Relaxed structures: Fm-3m Ag(111) on R-3m RbLuSe2(10-14)

16 cells of Ag(111) on 3 of RbLuSe2(10-14), with [2-1-1] along [3-2-1-1]; the film is strained by +0.8% and −2.5% in the plane and +0.8% along its normal. The learned potential PET-MAD placed the film on the substrate, for up to three pairs of terminations. DFT then relaxed up to 6 Å on each side of the interface, with the rest of the substrate held and the rest of the film rigid, and the same atoms of each slab alone.

The interface (Ag80Lu18Rb18Se36), relaxed in r2SCAN+rVV10:
152
Lattice="4.111 9.2073 0 -12.3329 0 0 0 0 40.96" pbc="T T F"
Se -8.219 2.718 6.534
Se -4.108 2.718 6.534
Se 0.003 2.718 6.534
Rb -6.159 9.156 6.516
Rb -2.048 9.156 6.516
Rb 2.063 9.156 6.516
Se -8.22 6.46 7.006
Se -4.109 6.46 7.006
Se 0.002 6.46 7.006
Lu -10.277 4.482 7.054
Lu -6.166 4.482 7.054
Lu -2.055 4.482 7.054
Se -10.276 4.546 9.745
Se -6.165 4.546 9.745
Se -2.054 4.546 9.745
Rb -8.22 1.831 9.804
Rb -4.109 1.831 9.804
Rb 0.002 1.831 9.804
Lu -8.223 6.516 9.83
Lu -4.112 6.516 9.83
Lu -0.001 6.516 9.83
Se -6.167 8.411 10.046
Se -2.056 8.411 10.046
Se 2.055 8.411 10.046
Se -8.222 6.386 12.675
Se -4.111 6.386 12.675
Se 0 6.386 12.675
Rb -10.277 3.701 12.906
Rb -6.166 3.701 12.906
Rb -2.055 3.701 12.906
Lu -6.166 8.305 12.906
Lu -2.055 8.305 12.906
Lu 2.055 8.305 12.906
Se -8.222 1.016 13.137
Se -4.111 1.016 13.137
Se 0 1.016 13.137
Se -6.166 8.222 15.726
Se -2.055 8.222 15.726
Se 2.055 8.222 15.726
Lu -8.222 0.933 15.956
Lu -4.111 0.933 15.956
Lu 0 0.933 15.956
Rb -8.222 5.536 15.956
Rb -4.111 5.536 15.956
Rb 0 5.536 15.956
Se -10.277 2.851 16.187
Se -6.166 2.851 16.187
Se -2.055 2.851 16.187
Se -8.222 0.842 18.765
Se -4.113 0.842 18.765
Se 0.003 0.844 18.763
Lu -10.277 2.749 19.001
Lu -6.167 2.746 19.005
Lu -2.054 2.746 19.002
Rb -6.163 7.362 19.033
Rb -2.057 7.359 19.035
Rb 2.055 7.366 19.028
Se -8.222 4.667 19.235
Se -4.112 4.668 19.24
Se -0.001 4.666 19.246
Se -2.055 2.649 21.819
Se -10.275 2.661 21.83
Se -6.178 2.658 21.836
Rb -12.318 -0.001 22.01
Rb -4.125 0 22.019
Lu -4.12 4.537 22.013
Lu -8.235 4.56 22.005
Lu 0 4.556 22.026
Rb -4.123 9.197 22.007
Se 2.046 6.452 22.326
Se -6.166 6.431 22.36
Se -2.062 6.425 22.372
Ag -9.482 2.538 24.84
Ag -2.027 1.962 24.857
Ag -4.589 3.123 24.939
Ag -2.289 4.835 24.858
Ag -9.729 5.404 24.874
Ag -4.854 5.979 24.906
Ag -2.53 7.749 24.942
Ag -6.9 1.396 24.985
Ag 0.272 3.68 25.001
Ag -7.188 4.24 24.968
Ag 0.037 6.556 24.951
Ag -7.407 7.154 24.951
Ag 2.331 8.31 24.989
Ag -4.34 0.256 25.147
Ag -11.792 0.822 25.105
Ag -5.119 8.892 25.1
Ag -1.147 0.615 27.334
Ag -8.576 1.215 27.34
Ag -6.244 2.911 27.339
Ag -1.381 3.484 27.304
Ag -8.833 4.064 27.275
Ag -3.934 4.648 27.271
Ag 0.949 5.211 27.312
Ag -6.505 5.772 27.321
Ag -1.625 6.345 27.303
Ag -9.072 6.918 27.299
Ag -4.192 7.481 27.321
Ag -6.026 0.015 27.354
Ag -3.678 1.789 27.355
Ag -11.124 2.348 27.354
Ag 0.684 8.051 27.354
Ag -6.779 8.633 27.371
Ag -2.782 0.385 29.685
Ag -10.233 0.96 29.685
Ag -5.351 1.536 29.685
Ag -0.469 2.111 29.685
Ag -7.921 2.687 29.685
Ag -3.039 3.262 29.685
Ag -10.49 3.837 29.685
Ag -5.608 4.413 29.685
Ag -0.726 4.988 29.685
Ag -8.177 5.564 29.685
Ag -3.296 6.139 29.685
Ag 1.586 6.715 29.685
Ag -5.865 7.29 29.685
Ag -0.983 7.866 29.685
Ag -8.434 8.441 29.685
Ag -3.553 9.017 29.685
Ag -4.422 0.159 32.046
Ag -11.873 0.734 32.046
Ag -6.991 1.309 32.046
Ag -2.109 1.885 32.046
Ag -9.56 2.46 32.046
Ag -4.679 3.036 32.046
Ag 0.203 3.611 32.046
Ag -7.248 4.187 32.046
Ag -2.366 4.762 32.046
Ag -9.817 5.338 32.046
Ag -4.936 5.913 32.046
Ag -0.054 6.489 32.046
Ag -7.505 7.064 32.046
Ag -2.623 7.639 32.046
Ag 2.259 8.215 32.046
Ag -5.193 8.79 32.046
Ag -1.18 0.515 34.43
Ag -8.631 1.091 34.43
Ag -3.749 1.666 34.43
Ag -11.2 2.241 34.43
Ag -6.318 2.817 34.43
Ag -1.436 3.393 34.43
Ag -8.888 3.968 34.43
Ag -4.006 4.543 34.43
Ag 0.876 5.119 34.43
Ag -6.575 5.694 34.43
Ag -1.693 6.27 34.43
Ag -9.144 6.845 34.43
Ag -4.263 7.421 34.43
Ag 0.619 7.996 34.43
Ag -6.832 8.572 34.43
Ag -1.95 9.147 34.43

The strained slab of Fm-3m Ag(111) alone (Ag80), relaxed in r2SCAN+rVV10:
80
Lattice="4.111 9.2073 0 -12.3329 0 0 0 0 23.04" pbc="T T F"
Ag -4.354 0.235 6.776
Ag -11.803 0.805 6.775
Ag -6.922 1.387 6.777
Ag -2.04 1.959 6.777
Ag -9.492 2.54 6.774
Ag -4.609 3.113 6.778
Ag 0.27 3.686 6.778
Ag -7.179 4.263 6.777
Ag -2.298 4.84 6.777
Ag -9.75 5.413 6.777
Ag -4.868 5.992 6.777
Ag 0.013 6.564 6.777
Ag -7.44 7.137 6.777
Ag -2.556 7.718 6.778
Ag 2.326 8.29 6.776
Ag -5.125 8.872 6.778
Ag -5.994 0.012 9.158
Ag -1.112 0.585 9.157
Ag -8.564 1.161 9.158
Ag -3.682 1.737 9.159
Ag -11.134 2.314 9.157
Ag -6.251 2.889 9.159
Ag -1.371 3.463 9.157
Ag -8.822 4.039 9.158
Ag -3.939 4.615 9.159
Ag 0.943 5.19 9.159
Ag -6.509 5.766 9.158
Ag -1.626 6.341 9.158
Ag -9.077 6.916 9.158
Ag -4.194 7.493 9.16
Ag 0.686 8.068 9.157
Ag -6.765 8.643 9.157
Ag -2.76 0.358 11.52
Ag -10.211 0.934 11.52
Ag -5.33 1.509 11.52
Ag -0.448 2.085 11.52
Ag -7.899 2.66 11.52
Ag -3.017 3.236 11.52
Ag -10.469 3.811 11.52
Ag -5.587 4.386 11.52
Ag -0.705 4.962 11.52
Ag -8.156 5.537 11.52
Ag -3.274 6.113 11.52
Ag 1.608 6.688 11.52
Ag -5.844 7.264 11.52
Ag -0.962 7.839 11.52
Ag -8.413 8.415 11.52
Ag -3.531 8.99 11.52
Ag -4.4 0.132 13.881
Ag -11.851 0.707 13.881
Ag -6.97 1.283 13.881
Ag -2.088 1.858 13.881
Ag -9.539 2.434 13.881
Ag -4.657 3.009 13.881
Ag 0.225 3.585 13.881
Ag -7.227 4.16 13.881
Ag -2.345 4.736 13.881
Ag -9.796 5.311 13.881
Ag -4.914 5.887 13.881
Ag -0.032 6.462 13.881
Ag -7.483 7.037 13.881
Ag -2.602 7.613 13.881
Ag 2.28 8.188 13.881
Ag -5.171 8.764 13.881
Ag -1.158 0.489 16.266
Ag -8.609 1.064 16.266
Ag -3.727 1.64 16.266
Ag -11.178 2.215 16.266
Ag -6.297 2.791 16.266
Ag -1.415 3.366 16.266
Ag -8.866 3.941 16.266
Ag -3.984 4.517 16.266
Ag 0.897 5.092 16.266
Ag -6.554 5.668 16.266
Ag -1.672 6.243 16.266
Ag -9.123 6.819 16.266
Ag -4.241 7.394 16.266
Ag 0.64 7.97 16.266
Ag -6.811 8.545 16.266
Ag -1.929 9.121 16.266
